Relaxed structures from a DFT study of an adlayer of NO on Mo/N-terminated β-Mo2N(001)

They can include metastable forms and reference structures, such as a clean host or a free molecule. Learned potentials proposed many of the starting structures, and made any amorphous part.

A slab (Mo72N50O14), relaxed in rev-vdW-DF2 with the first 72 atoms held:
136
Lattice="12.0037 0 0 -3.0009 9.0027 0 0 0 27.5" pbc="T T F"
Mo 1.511 1.5 6
Mo 7.512 1.5 6
Mo -1.49 4.501 6
Mo 4.511 4.501 6
Mo 1.51 7.502 6
Mo 7.512 7.502 6
N 0.01 0 6.094
N 6.012 0 6.094
N 3.011 3.001 6.094
N 9.013 3.001 6.094
N 0.01 6.002 6.094
N 6.012 6.002 6.094
Mo 4.511 1.5 6.189
Mo 10.513 1.5 6.189
Mo 1.511 4.501 6.189
Mo 7.512 4.501 6.189
Mo -1.49 7.502 6.189
Mo 4.511 7.502 6.189
Mo 3.011 0 7.997
Mo 9.013 0 7.997
Mo 0.01 3.001 7.997
Mo 6.012 3.001 7.997
Mo 3.011 6.002 7.997
Mo 9.013 6.002 7.997
N 1.511 1.5 8.091
N 7.512 1.5 8.091
N -1.49 4.501 8.091
N 4.511 4.501 8.091
N 1.51 7.502 8.091
N 7.512 7.502 8.091
Mo 0.01 0 8.185
Mo 6.012 0 8.185
Mo 3.011 3.001 8.185
Mo 9.013 3.001 8.185
Mo 0.01 6.002 8.185
Mo 6.012 6.002 8.185
Mo 4.511 1.5 9.993
Mo 10.513 1.5 9.993
Mo 1.511 4.501 9.993
Mo 7.512 4.501 9.993
Mo -1.49 7.502 9.993
Mo 4.511 7.502 9.993
N 3.011 0 10.088
N 9.013 0 10.088
N 0.01 3.001 10.088
N 6.012 3.001 10.088
N 3.011 6.002 10.088
N 9.013 6.002 10.088
Mo 1.511 1.5 10.182
Mo 7.512 1.5 10.182
Mo -1.49 4.501 10.182
Mo 4.511 4.501 10.182
Mo 1.51 7.502 10.182
Mo 7.512 7.502 10.182
Mo 0.01 0 11.99
Mo 6.012 0 11.99
Mo 3.011 3.001 11.99
Mo 9.013 3.001 11.99
Mo 0.01 6.002 11.99
Mo 6.012 6.002 11.99
N 4.511 1.5 12.084
N 10.513 1.5 12.084
N 1.511 4.501 12.084
N 7.512 4.501 12.084
N -1.49 7.502 12.084
N 4.511 7.502 12.084
Mo 3.011 0 12.178
Mo 9.013 0 12.178
Mo 0.01 3.001 12.178
Mo 6.012 3.001 12.178
Mo 3.011 6.002 12.178
Mo 9.013 6.002 12.178
Mo 1.501 1.533 13.932
Mo 7.516 1.504 13.946
Mo 4.549 4.473 13.946
Mo 7.509 7.515 13.878
Mo -1.495 4.487 14.046
Mo 1.486 7.489 13.951
N 0.008 0.006 14.113
N 3.027 3.008 14.121
Mo 1.454 4.47 14.102
Mo 7.534 4.467 14.092
N 6.022 6.005 14.109
N 3.01 8.989 14.081
Mo 4.525 1.484 14.191
Mo 10.507 1.519 14.158
N 8.999 2.997 14.184
N 0 5.991 14.176
Mo -1.494 7.519 14.201
Mo 4.502 7.485 14.206
N 7.537 7.603 15.918
N 1.556 1.543 15.97
N 7.531 1.459 15.991
Mo -0.042 2.926 16.006
N 4.592 4.519 15.993
N 1.459 7.444 15.982
Mo 3.015 0.02 16.077
N 10.407 4.466 16.108
N 7.496 4.767 16.129
Mo 5.958 8.904 16.098
Mo 5.971 2.929 16.198
N 1.903 4.41 16.152
Mo 3.116 6.097 16.188
Mo 9.006 6.189 16.163
Mo 5.969 0.011 16.293
Mo -0.022 0.155 16.376
Mo 3.211 2.88 16.529
Mo 5.964 6.11 16.463
Mo -0.283 6.21 16.596
Mo 9.31 2.587 16.699
O 7.697 3.791 17.126
O 0.856 4.518 17.105
N -0.386 2.324 17.831
N 3.113 0.156 17.928
N 5.874 8.709 17.943
N 5.466 2.656 17.97
N 9.044 6.114 18.012
N 3.18 6.158 18.019
N 2.996 8.958 18.108
N 6.002 5.96 18.249
N -2.931 8.908 18.168
N 2.944 2.975 18.302
N -0.323 6.439 18.367
N 9.276 2.41 18.485
O -0.168 2.403 18.988
O 3.159 0.218 19.096
O 5.486 2.595 19.143
O 5.855 8.628 19.112
O 8.989 5.975 19.172
O 3.158 6.138 19.192
O -2.873 8.853 19.344
O 3.017 8.924 19.289
O 6.059 5.829 19.423
O 2.811 3.03 19.471
O -0.297 6.506 19.547
O 9.316 2.355 19.658

A slab (Mo72N51O15), relaxed in rev-vdW-DF2 with the first 72 atoms held:
138
Lattice="12.0037 0 0 -3.0009 9.0027 0 0 0 27.5" pbc="T T F"
Mo 1.511 1.5 6
Mo 7.512 1.5 6
Mo -1.49 4.501 6
Mo 4.511 4.501 6
Mo 1.51 7.502 6
Mo 7.512 7.502 6
N 0.01 0 6.094
N 6.012 0 6.094
N 3.011 3.001 6.094
N 9.013 3.001 6.094
N 0.01 6.002 6.094
N 6.012 6.002 6.094
Mo 4.511 1.5 6.189
Mo 10.513 1.5 6.189
Mo 1.511 4.501 6.189
Mo 7.512 4.501 6.189
Mo -1.49 7.502 6.189
Mo 4.511 7.502 6.189
Mo 3.011 0 7.997
Mo 9.013 0 7.997
Mo 0.01 3.001 7.997
Mo 6.012 3.001 7.997
Mo 3.011 6.002 7.997
Mo 9.013 6.002 7.997
N 1.511 1.5 8.091
N 7.512 1.5 8.091
N -1.49 4.501 8.091
N 4.511 4.501 8.091
N 1.51 7.502 8.091
N 7.512 7.502 8.091
Mo 0.01 0 8.185
Mo 6.012 0 8.185
Mo 3.011 3.001 8.185
Mo 9.013 3.001 8.185
Mo 0.01 6.002 8.185
Mo 6.012 6.002 8.185
Mo 4.511 1.5 9.993
Mo 10.513 1.5 9.993
Mo 1.511 4.501 9.993
Mo 7.512 4.501 9.993
Mo -1.49 7.502 9.993
Mo 4.511 7.502 9.993
N 3.011 0 10.088
N 9.013 0 10.088
N 0.01 3.001 10.088
N 6.012 3.001 10.088
N 3.011 6.002 10.088
N 9.013 6.002 10.088
Mo 1.511 1.5 10.182
Mo 7.512 1.5 10.182
Mo -1.49 4.501 10.182
Mo 4.511 4.501 10.182
Mo 1.51 7.502 10.182
Mo 7.512 7.502 10.182
Mo 0.01 0 11.99
Mo 6.012 0 11.99
Mo 3.011 3.001 11.99
Mo 9.013 3.001 11.99
Mo 0.01 6.002 11.99
Mo 6.012 6.002 11.99
N 4.511 1.5 12.084
N 10.513 1.5 12.084
N 1.511 4.501 12.084
N 7.512 4.501 12.084
N -1.49 7.502 12.084
N 4.511 7.502 12.084
Mo 3.011 0 12.178
Mo 9.013 0 12.178
Mo 0.01 3.001 12.178
Mo 6.012 3.001 12.178
Mo 3.011 6.002 12.178
Mo 9.013 6.002 12.178
Mo 1.517 1.513 13.901
Mo 4.518 4.514 13.901
Mo 7.519 7.514 13.901
Mo 4.549 1.424 14.086
Mo 7.502 1.473 14.079
N 3.059 2.983 14.099
Mo 7.549 4.425 14.085
Mo 10.504 4.473 14.08
N 6.06 5.984 14.1
Mo -1.453 7.426 14.085
Mo 1.501 7.474 14.08
N -2.943 8.985 14.1
Mo 10.514 1.478 14.174
N 9.003 2.964 14.228
Mo 1.511 4.479 14.174
N 0 5.965 14.227
Mo 4.512 7.48 14.174
N 3.001 8.965 14.227
N 1.562 1.535 15.964
Mo 0.044 2.921 16.01
N 4.561 4.538 15.965
Mo 3.044 5.923 16.011
N 7.562 7.538 15.965
Mo 6.045 8.925 16.01
N 7.445 1.403 16.118
N 4.587 1.846 16.103
N 10.447 4.403 16.119
N 7.586 4.847 16.103
N 1.443 7.405 16.119
N -1.414 7.847 16.103
Mo 11.92 0.129 16.429
Mo 2.917 3.13 16.429
Mo 5.916 6.132 16.429
Mo 2.985 0.214 16.609
Mo 5.985 3.216 16.607
Mo 8.984 6.217 16.609
Mo 9.36 2.547 16.659
Mo 0.357 5.547 16.66
Mo 3.358 8.549 16.66
O 4.861 0.832 17.081
O 7.862 3.832 17.079
O -1.143 6.831 17.08
N 0.025 2.885 17.913
N 3.022 5.893 17.913
N 6.025 8.896 17.912
N 11.838 0.12 18.222
N 2.836 3.124 18.222
N 5.833 6.126 18.223
N 2.729 0.046 18.381
N 9.474 2.456 18.444
N 5.729 3.053 18.38
N 0.469 5.449 18.444
N 8.727 6.052 18.381
N 3.471 8.457 18.445
O 0.112 2.795 19.07
O 3.108 5.804 19.07
O 6.111 8.807 19.07
O 11.789 0.089 19.401
O 2.787 3.095 19.401
O 5.785 6.098 19.401
O 9.518 2.424 19.623
O 5.662 2.95 19.553
O 0.513 5.412 19.623
O 8.66 5.947 19.555
O 3.514 8.423 19.624
O -0.338 8.943 19.555

A slab (Mo72N51O15), relaxed in rev-vdW-DF2 with the first 72 atoms held:
138
Lattice="12.0037 0 0 -3.0009 9.0027 0 0 0 27.5" pbc="T T F"
Mo 1.511 1.5 6
Mo 7.512 1.5 6
Mo -1.49 4.501 6
Mo 4.511 4.501 6
Mo 1.51 7.502 6
Mo 7.512 7.502 6
N 0.01 0 6.094
N 6.012 0 6.094
N 3.011 3.001 6.094
N 9.013 3.001 6.094
N 0.01 6.002 6.094
N 6.012 6.002 6.094
Mo 4.511 1.5 6.189
Mo 10.513 1.5 6.189
Mo 1.511 4.501 6.189
Mo 7.512 4.501 6.189
Mo -1.49 7.502 6.189
Mo 4.511 7.502 6.189
Mo 3.011 0 7.997
Mo 9.013 0 7.997
Mo 0.01 3.001 7.997
Mo 6.012 3.001 7.997
Mo 3.011 6.002 7.997
Mo 9.013 6.002 7.997
N 1.511 1.5 8.091
N 7.512 1.5 8.091
N -1.49 4.501 8.091
N 4.511 4.501 8.091
N 1.51 7.502 8.091
N 7.512 7.502 8.091
Mo 0.01 0 8.185
Mo 6.012 0 8.185
Mo 3.011 3.001 8.185
Mo 9.013 3.001 8.185
Mo 0.01 6.002 8.185
Mo 6.012 6.002 8.185
Mo 4.511 1.5 9.993
Mo 10.513 1.5 9.993
Mo 1.511 4.501 9.993
Mo 7.512 4.501 9.993
Mo -1.49 7.502 9.993
Mo 4.511 7.502 9.993
N 3.011 0 10.088
N 9.013 0 10.088
N 0.01 3.001 10.088
N 6.012 3.001 10.088
N 3.011 6.002 10.088
N 9.013 6.002 10.088
Mo 1.511 1.5 10.182
Mo 7.512 1.5 10.182
Mo -1.49 4.501 10.182
Mo 4.511 4.501 10.182
Mo 1.51 7.502 10.182
Mo 7.512 7.502 10.182
Mo 0.01 0 11.99
Mo 6.012 0 11.99
Mo 3.011 3.001 11.99
Mo 9.013 3.001 11.99
Mo 0.01 6.002 11.99
Mo 6.012 6.002 11.99
N 4.511 1.5 12.084
N 10.513 1.5 12.084
N 1.511 4.501 12.084
N 7.512 4.501 12.084
N -1.49 7.502 12.084
N 4.511 7.502 12.084
Mo 3.011 0 12.178
Mo 9.013 0 12.178
Mo 0.01 3.001 12.178
Mo 6.012 3.001 12.178
Mo 3.011 6.002 12.178
Mo 9.013 6.002 12.178
Mo 7.494 1.498 13.907
Mo -1.478 4.489 13.929
Mo 1.493 7.52 13.858
Mo 10.585 1.437 14.087
Mo 1.52 1.489 14.052
N 9.05 2.947 14.101
Mo 1.597 4.425 14.085
Mo 4.524 4.496 14.076
N 0.054 5.953 14.101
Mo 4.612 7.439 14.086
Mo 7.551 7.492 14.073
N 3.047 8.958 14.099
Mo 4.532 1.496 14.169
N 3.044 2.973 14.224
Mo 7.543 4.488 14.185
N 6.055 5.981 14.241
Mo -1.473 7.469 14.165
N -2.955 8.983 14.216
N 1.473 7.525 15.91
N 7.489 1.462 15.971
Mo 6.062 2.954 16.031
N -1.412 4.388 15.996
Mo 9.124 5.941 16.022
Mo 0.074 8.939 16.015
N 1.558 1.461 16.113
N 10.196 1.478 16.102
N 4.517 4.501 16.102
N 1.407 4.663 16.127
N 7.632 7.529 16.12
N 4.311 7.56 16.12
Mo 2.85 6.135 16.234
Mo 8.881 3.132 16.414
Mo 5.909 0.097 16.451
Mo -0.104 6.075 16.45
Mo 8.835 0.041 16.624
Mo 3.401 2.582 16.681
Mo 6.475 5.644 16.659
Mo -2.557 8.622 16.68
Mo 0.015 2.986 16.775
O 11.185 1.171 17.096
O 1.817 3.779 17.189
O 5.238 7.172 17.163
N 6.052 2.933 17.923
N 9.231 5.981 17.915
N 0.066 8.917 17.919
N 2.983 6.011 18.051
N 5.888 0.089 18.244
N 8.817 3.215 18.208
N -0.034 6.13 18.238
N 8.968 0.364 18.391
N 6.61 5.51 18.437
N 3.514 2.463 18.461
N -0.284 3.206 18.527
N -2.482 8.533 18.466
O 6.138 2.841 19.081
O 9.316 5.895 19.074
O 0.161 8.829 19.077
O 3.117 5.897 19.212
O 5.898 0.053 19.424
O 8.779 3.26 19.387
O 0.043 6.162 19.417
O 9.006 0.431 19.569
O 3.551 2.41 19.64
O 6.654 5.467 19.616
O -2.445 8.498 19.646
O -0.383 3.278 19.697

A slab (Mo72N52O16), relaxed in rev-vdW-DF2 with the first 72 atoms held:
140
Lattice="12.0037 0 0 -3.0009 9.0027 0 0 0 27.5" pbc="T T F"
Mo 1.511 1.5 6
Mo 7.512 1.5 6
Mo -1.49 4.501 6
Mo 4.511 4.501 6
Mo 1.51 7.502 6
Mo 7.512 7.502 6
N 0.01 0 6.094
N 6.012 0 6.094
N 3.011 3.001 6.094
N 9.013 3.001 6.094
N 0.01 6.002 6.094
N 6.012 6.002 6.094
Mo 4.511 1.5 6.189
Mo 10.513 1.5 6.189
Mo 1.511 4.501 6.189
Mo 7.512 4.501 6.189
Mo -1.49 7.502 6.189
Mo 4.511 7.502 6.189
Mo 3.011 0 7.997
Mo 9.013 0 7.997
Mo 0.01 3.001 7.997
Mo 6.012 3.001 7.997
Mo 3.011 6.002 7.997
Mo 9.013 6.002 7.997
N 1.511 1.5 8.091
N 7.512 1.5 8.091
N -1.49 4.501 8.091
N 4.511 4.501 8.091
N 1.51 7.502 8.091
N 7.512 7.502 8.091
Mo 0.01 0 8.185
Mo 6.012 0 8.185
Mo 3.011 3.001 8.185
Mo 9.013 3.001 8.185
Mo 0.01 6.002 8.185
Mo 6.012 6.002 8.185
Mo 4.511 1.5 9.993
Mo 10.513 1.5 9.993
Mo 1.511 4.501 9.993
Mo 7.512 4.501 9.993
Mo -1.49 7.502 9.993
Mo 4.511 7.502 9.993
N 3.011 0 10.088
N 9.013 0 10.088
N 0.01 3.001 10.088
N 6.012 3.001 10.088
N 3.011 6.002 10.088
N 9.013 6.002 10.088
Mo 1.511 1.5 10.182
Mo 7.512 1.5 10.182
Mo -1.49 4.501 10.182
Mo 4.511 4.501 10.182
Mo 1.51 7.502 10.182
Mo 7.512 7.502 10.182
Mo 0.01 0 11.99
Mo 6.012 0 11.99
Mo 3.011 3.001 11.99
Mo 9.013 3.001 11.99
Mo 0.01 6.002 11.99
Mo 6.012 6.002 11.99
N 4.511 1.5 12.084
N 10.513 1.5 12.084
N 1.511 4.501 12.084
N 7.512 4.501 12.084
N -1.49 7.502 12.084
N 4.511 7.502 12.084
Mo 3.011 0 12.178
Mo 9.013 0 12.178
Mo 0.01 3.001 12.178
Mo 6.012 3.001 12.178
Mo 3.011 6.002 12.178
Mo 9.013 6.002 12.178
Mo 1.478 1.508 13.995
Mo -1.489 4.532 14.014
Mo 4.513 4.469 13.964
Mo 7.474 7.536 14.006
N 5.956 0.007 14.059
Mo 4.552 1.538 14.074
Mo 7.459 1.497 14.077
N 8.993 3.059 14.114
Mo 7.474 4.435 14.138
Mo 1.48 4.516 14.131
N 5.995 6.032 14.12
N -0.026 6.056 14.15
Mo 1.561 7.48 14.07
Mo -1.549 7.559 14.086
Mo 4.476 7.59 14.101
N 11.972 0.023 14.219
Mo 10.421 1.571 14.208
N 2.984 2.991 14.166
Mo 6.057 2.991 15.934
N 7.075 1.208 15.954
Mo 0.03 3.073 15.983
N 4.447 4.394 16.027
Mo 2.985 5.939 15.985
N 7.366 7.572 16.046
Mo 8.894 0.159 16.066
N 1.435 1.47 16.065
N -1.457 4.585 16.105
N -1.212 7.505 16.131
N 7.827 4.652 16.197
N 4.562 7.191 16.182
N 1.688 7.624 16.192
Mo 3.208 0.075 16.369
N 4.418 1.765 16.422
Mo 6.027 5.699 16.422
Mo 2.768 3.127 16.541
Mo 11.523 0.381 16.56
Mo 0.15 5.936 16.647
Mo 9.155 6.058 16.608
O 7.84 3.488 17.053
O -2.176 7.931 17.12
N 1.944 4.988 17.346
Mo 9.747 2.727 17.384
O 4.607 7.942 17.371
Mo 5.947 0.099 17.549
O 5.193 2.022 17.637
N 8.637 1.156 17.775
N -0.113 3.122 17.953
O 2.818 5.731 18.046
N 2.917 0.086 18.168
N 5.87 5.319 18.19
N 11.412 0.584 18.374
N 2.936 3.02 18.356
N 9.056 5.787 18.399
N -0.071 6.063 18.426
O 7.57 1.084 18.515
N 6.991 7.39 18.596
O 0.412 3.165 19.022
N 2.47 8.444 19.147
N 9.789 3.116 19.168
O 2.657 0.119 19.313
O 5.737 4.965 19.307
O 3.134 3.009 19.507
O 11.524 0.625 19.55
O 9.05 5.707 19.578
O -0.103 6.065 19.602
O 6.976 7.249 19.719
O 2.301 8.053 20.244
O 10.029 3.042 20.309

A slab (Mo72N52O16), relaxed in rev-vdW-DF2 with the first 72 atoms held:
140
Lattice="12.0037 0 0 -3.0009 9.0027 0 0 0 27.5" pbc="T T F"
Mo 1.511 1.5 6
Mo 7.512 1.5 6
Mo -1.49 4.501 6
Mo 4.511 4.501 6
Mo 1.51 7.502 6
Mo 7.512 7.502 6
N 0.01 0 6.094
N 6.012 0 6.094
N 3.011 3.001 6.094
N 9.013 3.001 6.094
N 0.01 6.002 6.094
N 6.012 6.002 6.094
Mo 4.511 1.5 6.189
Mo 10.513 1.5 6.189
Mo 1.511 4.501 6.189
Mo 7.512 4.501 6.189
Mo -1.49 7.502 6.189
Mo 4.511 7.502 6.189
Mo 3.011 0 7.997
Mo 9.013 0 7.997
Mo 0.01 3.001 7.997
Mo 6.012 3.001 7.997
Mo 3.011 6.002 7.997
Mo 9.013 6.002 7.997
N 1.511 1.5 8.091
N 7.512 1.5 8.091
N -1.49 4.501 8.091
N 4.511 4.501 8.091
N 1.51 7.502 8.091
N 7.512 7.502 8.091
Mo 0.01 0 8.185
Mo 6.012 0 8.185
Mo 3.011 3.001 8.185
Mo 9.013 3.001 8.185
Mo 0.01 6.002 8.185
Mo 6.012 6.002 8.185
Mo 4.511 1.5 9.993
Mo 10.513 1.5 9.993
Mo 1.511 4.501 9.993
Mo 7.512 4.501 9.993
Mo -1.49 7.502 9.993
Mo 4.511 7.502 9.993
N 3.011 0 10.088
N 9.013 0 10.088
N 0.01 3.001 10.088
N 6.012 3.001 10.088
N 3.011 6.002 10.088
N 9.013 6.002 10.088
Mo 1.511 1.5 10.182
Mo 7.512 1.5 10.182
Mo -1.49 4.501 10.182
Mo 4.511 4.501 10.182
Mo 1.51 7.502 10.182
Mo 7.512 7.502 10.182
Mo 0.01 0 11.99
Mo 6.012 0 11.99
Mo 3.011 3.001 11.99
Mo 9.013 3.001 11.99
Mo 0.01 6.002 11.99
Mo 6.012 6.002 11.99
N 4.511 1.5 12.084
N 10.513 1.5 12.084
N 1.511 4.501 12.084
N 7.512 4.501 12.084
N -1.49 7.502 12.084
N 4.511 7.502 12.084
Mo 3.011 0 12.178
Mo 9.013 0 12.178
Mo 0.01 3.001 12.178
Mo 6.012 3.001 12.178
Mo 3.011 6.002 12.178
Mo 9.013 6.002 12.178
Mo 4.575 4.485 13.944
Mo 1.517 7.467 13.943
Mo 7.501 1.502 13.972
N 3.062 2.997 14.03
Mo -1.502 4.511 13.969
Mo 7.503 7.541 13.973
Mo 1.505 1.469 14.085
Mo 1.547 4.437 14.122
Mo 7.597 4.516 14.103
N -0.008 6.006 14.123
N 6.04 6.004 14.101
Mo -1.52 7.564 14.109
N 3.008 8.992 14.134
N 11.983 0.026 14.173
Mo 4.518 1.433 14.191
Mo 10.432 1.554 14.155
N 8.986 3.015 14.177
Mo 4.49 7.469 14.166
N 4.678 4.419 15.966
N 1.5 7.5 15.987
N 7.501 7.555 16.019
Mo 5.864 8.891 16
N 1.367 1.377 16.089
N 7.442 1.404 16.051
N 10.362 4.521 16.075
N 7.486 4.872 16.113
Mo 3.057 6.044 16.074
N -1.179 7.661 16.143
Mo 2.989 2.73 16.153
Mo -0.118 3.121 16.199
N 1.448 4.537 16.291
Mo 3.23 0.102 16.517
Mo 5.773 2.638 16.49
Mo -0.06 5.914 16.514
Mo 5.863 6.138 16.475
Mo 9.054 6.098 16.529
Mo 3.109 8.791 16.482
Mo 11.489 0.392 16.631
O 7.404 3.813 17.047
O -2.174 7.939 17.125
Mo 9.048 2.577 17.212
O 2.463 4.394 17.291
N 3.333 6.686 17.848
N 5.624 8.304 17.828
N 3.136 2.091 17.958
N 0.17 2.931 18.023
N 5.911 5.833 18.246
N 5.967 0.009 18.279
N 5.575 2.657 18.284
N -0.015 5.924 18.302
N 8.828 5.944 18.314
N 0.131 8.75 18.317
N 11.178 0.477 18.398
N 9.83 3.462 18.667
N 8.347 1.877 18.756
O 3.326 6.557 19.02
O 5.572 8.262 19.005
O 3.069 2.176 19.129
O 0.501 2.909 19.145
O 5.879 5.712 19.417
O 5.543 2.783 19.458
O 0.041 5.895 19.484
O 8.696 6.061 19.482
O 0.057 8.721 19.486
O 2.923 8.992 19.453
O 11.065 0.485 19.578
O 10.046 3.705 19.785
O 8.151 1.73 19.897

A slab (Mo72N52O16), relaxed in rev-vdW-DF2 with the first 72 atoms held:
140
Lattice="12.0037 0 0 -3.0009 9.0027 0 0 0 27.5" pbc="T T F"
Mo 1.511 1.5 6
Mo 7.512 1.5 6
Mo -1.49 4.501 6
Mo 4.511 4.501 6
Mo 1.51 7.502 6
Mo 7.512 7.502 6
N 0.01 0 6.094
N 6.012 0 6.094
N 3.011 3.001 6.094
N 9.013 3.001 6.094
N 0.01 6.002 6.094
N 6.012 6.002 6.094
Mo 4.511 1.5 6.189
Mo 10.513 1.5 6.189
Mo 1.511 4.501 6.189
Mo 7.512 4.501 6.189
Mo -1.49 7.502 6.189
Mo 4.511 7.502 6.189
Mo 3.011 0 7.997
Mo 9.013 0 7.997
Mo 0.01 3.001 7.997
Mo 6.012 3.001 7.997
Mo 3.011 6.002 7.997
Mo 9.013 6.002 7.997
N 1.511 1.5 8.091
N 7.512 1.5 8.091
N -1.49 4.501 8.091
N 4.511 4.501 8.091
N 1.51 7.502 8.091
N 7.512 7.502 8.091
Mo 0.01 0 8.185
Mo 6.012 0 8.185
Mo 3.011 3.001 8.185
Mo 9.013 3.001 8.185
Mo 0.01 6.002 8.185
Mo 6.012 6.002 8.185
Mo 4.511 1.5 9.993
Mo 10.513 1.5 9.993
Mo 1.511 4.501 9.993
Mo 7.512 4.501 9.993
Mo -1.49 7.502 9.993
Mo 4.511 7.502 9.993
N 3.011 0 10.088
N 9.013 0 10.088
N 0.01 3.001 10.088
N 6.012 3.001 10.088
N 3.011 6.002 10.088
N 9.013 6.002 10.088
Mo 1.511 1.5 10.182
Mo 7.512 1.5 10.182
Mo -1.49 4.501 10.182
Mo 4.511 4.501 10.182
Mo 1.51 7.502 10.182
Mo 7.512 7.502 10.182
Mo 0.01 0 11.99
Mo 6.012 0 11.99
Mo 3.011 3.001 11.99
Mo 9.013 3.001 11.99
Mo 0.01 6.002 11.99
Mo 6.012 6.002 11.99
N 4.511 1.5 12.084
N 10.513 1.5 12.084
N 1.511 4.501 12.084
N 7.512 4.501 12.084
N -1.49 7.502 12.084
N 4.511 7.502 12.084
Mo 3.011 0 12.178
Mo 9.013 0 12.178
Mo 0.01 3.001 12.178
Mo 6.012 3.001 12.178
Mo 3.011 6.002 12.178
Mo 9.013 6.002 12.178
Mo 1.49 1.499 13.907
Mo 4.531 4.493 13.885
Mo 7.462 1.474 14.015
Mo 1.503 7.516 14.031
Mo 7.473 7.54 13.967
N 3.026 2.994 14.096
Mo -1.477 4.481 14.063
Mo 1.538 4.521 14.147
Mo 7.565 4.497 14.129
N -0.018 6.018 14.13
N 6.008 6.012 14.127
Mo -1.538 7.544 14.083
Mo 4.471 7.537 14.109
N 2.992 8.979 14.114
N 11.967 0.026 14.186
Mo 4.492 1.472 14.174
Mo 10.468 1.6 14.193
N 8.963 3.013 14.153
N 4.535 4.392 15.933
N 7.179 1.324 15.984
N 1.489 1.536 15.954
Mo 0.225 3.16 16.011
N 7.374 7.676 16.044
Mo 3.013 0.02 16.123
N -1.487 4.543 16.104
Mo 2.936 5.786 16.135
N 4.435 7.183 16.137
N -1.281 7.259 16.13
N 1.594 7.521 16.09
N 7.811 4.681 16.157
Mo 6.047 3.015 16.323
Mo 8.929 0.307 16.406
Mo 3.08 2.884 16.359
Mo 8.877 6.265 16.435
Mo 11.696 0.464 16.509
Mo 5.98 5.868 16.5
Mo 0.163 5.897 16.619
Mo 5.58 0.314 16.859
O 8.006 3.573 17.006
Mo 9.895 2.749 17.099
O -1.712 8.22 17.126
O 4.29 8.115 17.163
N 0.459 3.579 17.891
N 3.406 0.295 17.962
N 2.717 5.731 17.976
N 8.767 1.036 18.136
N 5.784 2.856 18.134
N 3.089 2.942 18.161
N 8.973 6.071 18.245
N -0.267 0.862 18.296
N 5.799 5.796 18.286
N 0.013 6.149 18.381
N 7.116 7.981 18.509
N 5.63 0.22 18.669
N 9.999 3.087 18.878
O 3.086 0.326 19.1
O 0.649 3.619 19.051
O 2.7 5.759 19.148
O 8.298 0.998 19.239
O 5.792 2.906 19.305
O 3.081 2.983 19.343
O 9.015 5.874 19.408
O -0.085 0.986 19.454
O 5.615 5.724 19.453
O -0.021 6.258 19.557
O 6.95 8.097 19.631
O 5.525 0.199 19.836
O 10.149 3.063 20.041
